Relaxed surfaces of RuSeTe (P213)

Miller indices refer to the conventional cell with roughly a = 6.2 Å. A slab's termination, or an adsorbate's site, needn't be the most stable one. Unless it was free, the lattice is the bulk crystal's, which may come from another functional.

A (100) slab (8 Ru, 8 Se and 8 Te atoms), relaxed in r2SCAN+rVV10:
24
Lattice="6.1915 0 0 0 6.1915 0 0 0 25.2465" pbc="T T F"
Te 0.83 5.379 7.19
Se 2.345 2.283 7.294
Ru 3.12 0.097 8.06
Ru 0.132 3.099 8.159
Se 5.459 0.779 8.688
Te 3.899 3.884 8.706
Te 2.323 0.767 10.323
Se 0.767 3.855 10.315
Ru 6.158 6.137 11.024
Ru 3.068 3.127 11.103
Se 3.854 5.427 11.835
Te 5.425 2.314 11.85
Se 2.337 2.331 13.412
Te 0.766 5.41 13.396
Ru 3.124 0.032 14.143
Ru 0.034 3.041 14.222
Se 5.425 0.76 14.932
Te 3.868 3.863 14.923
Te 2.292 0.788 16.54
Se 0.732 3.875 16.559
Ru 6.059 0.003 17.088
Ru 3.072 3.193 17.186
Se 3.846 5.379 17.952
Te 5.361 2.283 18.056

A (110) slab (12 Ru, 12 Se and 12 Te atoms), relaxed in r2SCAN+rVV10:
36
Lattice="6.1915 0 0 0 8.7561 0 0 0 27.6103" pbc="T T F"
Se 5.94 6.59 7.365
Te 2.401 5.465 8.224
Se 3.931 3.28 8.366
Ru 6.044 4.476 8.409
Ru 0.031 8.599 8.522
Te 3.728 8.746 9.211
Te 0.781 2.199 9.4
Ru 3.138 2.254 10.502
Ru 2.99 6.565 10.546
Te 5.352 5.487 10.579
Se 0.697 7.649 10.577
Se 5.414 2.178 11.587
Se 2.307 4.382 11.63
Ru 6.121 0.006 12.667
Te 2.302 1.094 12.689
Ru 0.004 4.313 12.716
Se 3.81 7.696 12.684
Te 3.827 4.379 13.789
Te 0.731 6.567 13.822
Te 5.397 1.095 14.921
Ru 3.025 2.183 14.943
Se 0.715 3.249 14.926
Ru 3.1 6.633 14.894
Se 2.319 0.011 16.023
Se 5.403 6.563 15.98
Se 3.793 3.296 17.033
Te 2.256 5.458 17.031
Ru 6.085 4.381 17.064
Ru 0.042 8.691 17.108
Te 3.877 8.746 18.211
Te 0.632 2.199 18.399
Ru 3.127 2.346 19.088
Ru 2.948 6.469 19.202
Se 0.836 7.665 19.244
Te 5.497 5.48 19.386
Se 2.845 4.355 20.245

A (201) slab (16 Ru, 16 Se and 16 Te atoms), relaxed in r2SCAN+rVV10:
48
Lattice="6.1915 0 0 0 13.8446 0 0 0 24.815" pbc="T T F"
Te 3.416 1.851 7.12
Te 2.298 12.069 7.11
Ru 6.106 11.044 7.679
Ru 3.371 4.241 7.822
Se 2.2 6.44 7.926
Se 3.872 10.084 7.885
Se 5.619 4.438 8.507
Se 0.756 1.068 8.604
Ru 3.067 0.049 8.953
Ru 0.038 6.816 9.053
Te 0.785 9.329 9.291
Te 5.449 12.843 9.282
Te 3.823 7.255 9.935
Te 2.4 3.789 10.064
Ru 0.032 2.745 10.291
Ru 3.122 9.752 10.299
Se 3.909 1.724 10.675
Se 2.373 12.141 10.675
Se 5.428 10.024 11.328
Se 0.719 6.558 11.368
Ru 0.07 12.417 11.723
Ru 3.043 5.561 11.787
Te 0.799 1.04 12.083
Te 5.411 4.492 12.072
Te 2.316 9.353 12.743
Te 3.895 12.804 12.732
Ru 6.139 8.284 13.028
Ru 3.166 1.428 13.092
Se 3.814 7.287 13.447
Se 2.333 3.82 13.487
Se 5.469 1.704 14.14
Se 0.813 12.12 14.141
Ru 0.026 4.093 14.516
Ru 3.128 11.1 14.524
Te 5.496 10.056 14.751
Te 0.727 6.589 14.88
Te 2.353 1.002 15.533
Te 3.881 4.516 15.524
Ru 3.133 7.029 15.763
Ru 6.163 13.795 15.862
Se 3.852 12.777 16.211
Se 2.524 9.407 16.308
Se 0.777 3.761 16.93
Se 5.296 7.405 16.89
Ru 0.275 9.604 16.993
Ru 3.011 2.8 17.136
Te 5.394 1.775 17.705
Te 0.32 11.994 17.695

A (210) slab (32 Ru, 32 Se and 32 Te atoms), relaxed in r2SCAN+rVV10 with the first 44 atoms held:
96
Lattice="12.383 0 0 0 13.8446 0 0 0 25.5292" pbc="T T F"
Te 5.422 3.121 11.036
Te 11.613 3.121 11.036
Te 3.865 6.578 11.028
Te 10.057 6.578 11.028
Se 3.85 10.064 11.043
Se 10.041 10.064 11.043
Se 5.437 13.507 11.007
Se 11.629 13.507 11.007
Ru 6.154 11.092 11.33
Ru 12.346 11.092 11.33
Ru 3.058 4.137 11.43
Ru 9.25 4.137 11.43
Se 0.754 5.165 11.717
Se 6.946 5.165 11.717
Te 0.77 8.651 11.732
Te 6.961 8.651 11.732
Te 2.326 12.108 11.724
Te 8.518 12.108 11.724
Se 2.342 1.722 11.753
Se 8.533 1.722 11.753
Ru 0.037 1.334 12.748
Ru 6.229 1.334 12.748
Ru 3.133 8.357 12.781
Ru 9.325 8.357 12.781
Te 3.865 1.04 13.797
Te 10.057 1.04 13.797
Se 3.85 4.526 13.812
Se 10.041 4.526 13.812
Se 5.437 7.97 13.776
Se 11.629 7.97 13.776
Te 5.422 11.428 13.805
Te 11.613 11.428 13.805
Ru 6.154 5.555 14.099
Ru 12.346 5.555 14.099
Ru 3.058 12.443 14.199
Ru 9.25 12.443 14.199
Te 0.77 3.113 14.501
Te 6.961 3.113 14.501
Te 2.326 6.57 14.493
Te 8.518 6.57 14.493
Se 2.342 10.028 14.522
Se 8.533 10.028 14.522
Se 0.754 13.472 14.486
Se 6.946 13.472 14.486
Ru 3.264 5.606 7.527
Ru 0.458 12.235 7.527
Te 3.167 12.12 8.035
Te 10.233 12.106 8.131
Se 5.467 5.223 8.247
Te 11.511 8.604 8.168
Te 5.416 8.706 8.214
Se 3.954 1.753 8.284
Se 10.126 1.765 8.309
Se 11.781 5.105 8.258
Ru 12.304 2.829 8.642
Ru 6.138 2.871 8.672
Ru 3.06 9.622 8.799
Ru 9.279 9.724 8.828
Te 6.995 0.407 8.905
Te 8.586 3.819 8.927
Te 0.812 0.393 8.985
Te 2.384 3.754 8.951
Se 2.326 7.228 8.993
Se 8.479 7.362 9.016
Se 6.958 10.72 8.975
Se 0.75 10.513 9.085
Ru 0.025 6.813 9.914
Ru 3.127 0.079 10.012
Ru 9.359 0.051 9.964
Ru 6.222 6.889 9.974
Ru 0.024 9.611 15.51
Ru 9.326 2.817 15.558
Ru 3.14 2.857 15.595
Ru 6.256 9.64 15.567
Se 10.04 12.983 16.446
Se 5.421 2.415 16.519
Se 11.597 2.377 16.518
Te 10.085 9.251 16.528
Te 5.487 5.939 16.568
Te 11.669 5.87 16.632
Se 3.87 12.866 16.565
Ru 6.214 -0.001 16.74
Ru 12.349 0.033 16.7
Te 3.886 9.344 16.652
Ru 2.995 6.829 16.857
Ru 9.201 6.844 16.877
Se 0.831 7.944 17.208
Te 2.313 0.996 17.316
Se 2.715 4.534 17.303
Se 8.583 4.494 17.306
Se 7.021 7.937 17.298
Te 8.451 1.092 17.367
Te 7.111 11.434 17.375
Te 0.038 11.386 17.507
Ru 6.359 4.067 17.985
Ru 9.719 11.258 17.992
